Relaxed structures: Cs2Li3At5

In Cs2Li3At5, one Li atom in 9 (6-fold site) was replaced by Mn or Pb. All runs used one cell of 30 atoms, in which the atoms and the lattice relaxed.

Mn substituting for Li (6-fold site) in Cs2Li3At5 (C2/m), 1 in 9, spin-polarized, relaxed in HSE06:
{"group": "C2/m", "cell": {"a": 17.301, "b": 14.702, "c": 11.359, "beta": 115.32}, "sites": [["At", "2d", 0, 0.5, 0.5], ["At", "4h", 0, 0.167, 0.5], ["At", "4i", 0.1021, 0.5, 0.9397], ["At", "4i", 0.1437, 0, 0.3172], ["At", "8j", 0.1045, 0.1741, 0.9385], ["At", "8j", 0.1383, 0.3336, 0.2977], ["Cs", "4i", 0.1831, 0, 0.7281], ["Cs", "8j", 0.1836, 0.3343, 0.7229], ["Li", "4g", 0, 0.3391, 0], ["Li", "4i", 0.0501, 0.5, 0.2906], ["Li", "8j", 0.0497, 0.1674, 0.2903], ["Mn", "2a", 0, 0, 0]]}

Mn substituting for Li (6-fold site) in Cs2Li3At5 (C2/m), 1 in 9, spin-polarized, relaxed in PBEsol (doubtful):
{"group": "C2/m", "cell": {"a": 16.986, "b": 14.315, "c": 10.916, "beta": 114.94}, "sites": [["At", "2d", 0, 0.5, 0.5], ["At", "4h", 0, 0.1653, 0.5], ["At", "4i", 0.1052, 0.5, 0.9458], ["At", "4i", 0.1415, 0, 0.2951], ["At", "8j", 0.1037, 0.1585, 0.9487], ["At", "8j", 0.1432, 0.3324, 0.3051], ["Cs", "4i", 0.182, 0, 0.7217], ["Cs", "8j", 0.1796, 0.3324, 0.7231], ["Li", "4g", 0, 0.3338, 0], ["Li", "4i", 0.0513, 0.5, 0.2858], ["Li", "8j", 0.0511, 0.1653, 0.2843], ["Mn", "2a", 0, 0, 0]]}

Mn substituting for Li (6-fold site) in Cs2Li3At5 (C2/m), 1 in 9, spin-polarized, relaxed in r2SCAN:
{"group": "C2/m", "cell": {"a": 17.24, "b": 14.683, "c": 11.341, "beta": 115.51}, "sites": [["At", "2d", 0, 0.5, 0.5], ["At", "4h", 0, 0.1669, 0.5], ["At", "4i", 0.1037, 0.5, 0.9402], ["At", "4i", 0.1458, 0, 0.3187], ["At", "8j", 0.1059, 0.1729, 0.9399], ["At", "8j", 0.1413, 0.3335, 0.3029], ["Cs", "4i", 0.1829, 0, 0.7273], ["Cs", "8j", 0.1832, 0.3343, 0.7227], ["Li", "4g", 0, 0.3377, 0], ["Li", "4i", 0.0509, 0.5, 0.2916], ["Li", "8j", 0.0505, 0.1671, 0.2908], ["Mn", "2a", 0, 0, 0]]}

Pb substituting for Li (6-fold site) in Cs2Li3At5 (C2/m), 1 in 9, spin-polarized, relaxed in HSE06:
{"group": "C2/m", "cell": {"a": 17.212, "b": 14.619, "c": 11.645, "beta": 115.25}, "sites": [["At", "2d", 0, 0.5, 0.5], ["At", "4h", 0, 0.1701, 0.5], ["At", "4i", 0.1029, 0.5, 0.9361], ["At", "4i", 0.1696, 0, 0.3742], ["At", "8j", 0.1053, 0.168, 0.9305], ["At", "8j", 0.1305, 0.3299, 0.2791], ["Cs", "4i", 0.1857, 0, 0.7263], ["Cs", "8j", 0.1846, 0.335, 0.7254], ["Li", "4g", 0, 0.348, 0], ["Li", "4i", 0.0502, 0.5, 0.2934], ["Li", "8j", 0.0542, 0.1566, 0.2978], ["Pb", "2a", 0, 0, 0]]}

Pb substituting for Li (6-fold site) in Cs2Li3At5 (C2/m), 1 in 9, spin-polarized, relaxed in PBEsol:
{"group": "C2/m", "cell": {"a": 16.94, "b": 14.34, "c": 11.097, "beta": 114.57}, "sites": [["At", "2d", 0, 0.5, 0.5], ["At", "4h", 0, 0.1597, 0.5], ["At", "4i", 0.1041, 0.5, 0.9393], ["At", "4i", 0.1773, 0, 0.3733], ["At", "8j", 0.1103, 0.1721, 0.9438], ["At", "8j", 0.1348, 0.3274, 0.2919], ["Cs", "4i", 0.1887, 0, 0.7315], ["Cs", "8j", 0.1776, 0.3313, 0.7135], ["Li", "4g", 0, 0.3405, 0], ["Li", "4i", 0.0526, 0.5, 0.2901], ["Li", "8j", 0.0536, 0.1502, 0.2868], ["Pb", "2a", 0, 0, 0]]}

Pb substituting for Li (6-fold site) in Cs2Li3At5 (C2/m), 1 in 9, spin-polarized, relaxed in r2SCAN:
{"group": "C2/m", "cell": {"a": 17.179, "b": 14.598, "c": 11.587, "beta": 115.3}, "sites": [["At", "2d", 0, 0.5, 0.5], ["At", "4h", 0, 0.1673, 0.5], ["At", "4i", 0.1043, 0.5, 0.9368], ["At", "4i", 0.1727, 0, 0.3751], ["At", "8j", 0.1075, 0.169, 0.934], ["At", "8j", 0.1332, 0.3293, 0.2857], ["Cs", "4i", 0.1869, 0, 0.7279], ["Cs", "8j", 0.183, 0.3343, 0.7228], ["Li", "4g", 0, 0.3444, 0], ["Li", "4i", 0.0509, 0.5, 0.2939], ["Li", "8j", 0.0545, 0.1551, 0.2966], ["Pb", "2a", 0, 0, 0]]}
